Relaxed surfaces of Sb4Te3 (R-3m)

Miller indices refer to the conventional cell with roughly a = 4.3 Å, c = 40.4 Å. A slab's termination, or an adsorbate's site, needn't be the most stable one. Unless it was free, the lattice is the bulk crystal's, which may come from another functional.

A (0001) slab (4 Sb and 3 Te atoms), relaxed in r2SCAN+rVV10 with the first 3 atoms held:
7
Lattice="4.3039 0 0 -2.152 3.7273 0 0 0 25.7217" pbc="T T F"
Te 2.152 1.242 10.795
Sb 0 0 12.757
Te 0 2.485 14.45
Te 0 0 7.144
Sb 0 2.485 8.813
Sb 2.152 1.242 17.038
Sb 0 0 18.568

A (10-17) slab (16 Sb and 12 Te atoms), relaxed in r2SCAN+rVV10:
28
Lattice="4.3039 0 0 -2.152 16.5204 0 0 0 24.164" pbc="T T F"
Te 2.152 3.894 7.054
Sb 0.001 5.81 7.265
Te 2.152 8.482 7.349
Sb 0 10.77 7.376
Te 2.152 12.851 7.528
Sb 0 1.134 7.723
Sb 0 15.702 7.672
Te 0 6.075 10.144
Sb 2.152 8.2 10.168
Te 0 10.565 10.344
Sb 2.152 12.919 10.464
Te 0 15.042 10.508
Sb 0 1.4 10.564
Sb 2.152 3.337 10.632
Sb 2.152 3.373 13.532
Sb 0 5.309 13.6
Te 2.152 8.188 13.656
Sb 0 10.311 13.7
Te 2.152 12.665 13.82
Te 0 0.635 14.02
Sb 0 15.029 13.996
Sb 0 5.575 16.441
Sb 2.152 7.528 16.492
Te 0 10.379 16.636
Sb 2.152 12.46 16.788
Te 0 14.748 16.815
Sb -0.001 0.899 16.899
Te 2.152 2.816 17.11

A (1 0 -1 10) slab (32 Sb and 24 Te atoms), relaxed in r2SCAN+rVV10:
56
Lattice="8.6078 0 0 0 18.7523 0 0 0 25.4472" pbc="T T F"
Te 0 18.635 7.293
Te 0 14.27 7.558
Sb 2.15 16.143 7.637
Sb 6.457 16.143 7.637
Te 4.304 14.097 7.814
Sb 2.131 11.378 8.812
Sb 6.477 11.378 8.812
Sb 0 9.432 9.2
Sb 4.304 9.474 9.172
Te 2.133 6.616 9.289
Te 6.475 6.616 9.289
Sb 0 4.68 9.636
Sb 4.304 4.707 9.681
Sb 4.304 0.044 10.009
Sb 0 0.079 10.005
Te 2.177 2.313 10.141
Te 6.431 2.313 10.141
Te 2.183 16.72 10.425
Te 6.425 16.72 10.425
Sb 4.304 14.095 11.249
Sb 0 14.117 11.3
Sb 2.139 12.197 11.537
Sb 6.469 12.197 11.537
Te 4.304 9.391 12.024
Te 0 9.458 12.159
Sb 2.125 7.309 12.398
Sb 6.483 7.309 12.398
Te 0 4.92 12.717
Te 4.304 4.958 12.73
Sb 2.179 2.569 13.049
Sb 6.429 2.569 13.049
Te 4.304 0.42 13.288
Te 0 0.487 13.423
Sb 2.165 16.434 13.91
Sb 6.443 16.434 13.91
Sb 4.304 14.513 14.147
Sb 0 14.535 14.198
Te 2.121 11.91 15.022
Te 6.487 11.91 15.022
Te 2.127 7.565 15.306
Te 6.48 7.565 15.306
Sb 0 9.834 15.438
Sb 4.304 9.799 15.442
Sb 0 5.171 15.766
Sb 4.304 5.198 15.811
Sb 4.304 0.446 16.247
Te 2.171 3.262 16.158
Te 6.436 3.262 16.158
Sb 0 0.404 16.275
Sb 2.173 17.252 16.635
Sb 6.435 17.252 16.635
Te 0 14.533 17.633
Sb 2.153 12.488 17.81
Sb 6.454 12.488 17.81
Te 4.304 14.36 17.889
Te 4.304 9.995 18.155

A (10-14) slab (32 Sb and 24 Te atoms), relaxed in r2SCAN+rVV10 with the first 22 atoms held:
56
Lattice="8.6078 0 0 0 14.8991 0 0 0 28.3353" pbc="T T F"
Sb 2.152 2.264 11.687
Sb 6.456 2.264 11.687
Te 0 4.275 12.294
Te 4.304 4.275 12.294
Sb 2.152 7.144 12.597
Sb 6.456 7.144 12.597
Sb 0 8.998 13.258
Sb 4.304 8.998 13.258
Te 2.152 11.868 13.561
Te 6.456 11.868 13.561
Sb 0 13.878 14.168
Sb 4.304 13.878 14.168
Te 2.152 1.243 14.684
Te 6.456 1.243 14.684
Sb 0 3.507 15.201
Sb 4.304 3.507 15.201
Te 2.152 5.518 15.808
Te 6.456 5.518 15.808
Sb 0 8.387 16.11
Sb 4.304 8.387 16.11
Sb 2.152 10.242 16.772
Sb 6.456 10.242 16.772
Sb 0 11.591 7.337
Te 2.127 13.382 7.595
Te 6.481 13.382 7.595
Sb 0 0.645 8.234
Sb 4.304 1.02 8.321
Te 2.131 2.807 8.681
Te 6.477 2.807 8.681
Sb 4.304 5.503 9.449
Sb 0 5.581 9.422
Sb 2.169 7.428 9.765
Sb 6.438 7.428 9.765
Te 4.304 10.538 10.031
Te 0 10.528 10.062
Sb 2.246 12.458 10.61
Sb 6.362 12.458 10.61
Te 0 14.895 11.133
Te 4.304 14.854 11.163
Te 4.304 13.051 17.343
Te 0 13.063 17.429
Sb 2.116 0.328 17.833
Sb 6.492 0.328 17.833
Te 0 2.536 18.051
Te 4.304 2.527 18.255
Sb 2.142 5.102 18.695
Sb 6.466 5.102 18.695
Te 0 6.93 19.322
Te 4.304 6.897 19.353
Sb 2.177 9.9 19.591
Sb 6.43 9.9 19.591
Sb 4.304 11.853 19.987
Sb 0 11.755 20.054
Te 2.094 14.823 20.652
Te 6.514 14.823 20.652
Sb 4.304 1.575 21.063
